Relaxed crystal structures

CuPdS2 (C2/m), relaxed in r2SCAN:
{"group": "C2/m", "cell": {"a": 11.731, "b": 3.616, "c": 7.457, "beta": 116.87}, "sites": [["Pd", "2a", 0, 0, 0], ["Pd", "2d", 0, 0.5, 0.5], ["Cu", "4i", 0.1429, 0, 0.7886], ["S", "4i", 0.0761, 0, 0.3763], ["S", "4i", 0.6475, 0, 1.0305]]}

Pd6Ag3Te (P2/m), relaxed in r2SCAN:
{"group": "P2/m", "cell": {"a": 6.424, "b": 3.885, "c": 6.529, "beta": 90.01}, "sites": [["Te", "1a", 0, 0, 0], ["Pd", "2m", 0.4112, 0, 0.1962], ["Ag", "2m", 0.7953, 0, 0.4166], ["Pd", "2n", 0.0997, 0.5, 0.292], ["Pd", "2n", 0.3012, 0.5, 0.8999], ["Ag", "1h", 0.5, 0.5, 0.5]]}

Pd6Ag3Sn (P2/m), relaxed in r2SCAN:
{"group": "P2/m", "cell": {"a": 6.361, "b": 3.92, "c": 6.421, "beta": 90.1}, "sites": [["Sn", "1a", 0, 0, 0], ["Pd", "2m", 0.4018, 0, 0.1943], ["Ag", "2m", 0.7957, 0, 0.409], ["Pd", "2n", 0.0971, 0.5, 0.293], ["Pd", "2n", 0.2998, 0.5, 0.9019], ["Ag", "1h", 0.5, 0.5, 0.5]]}
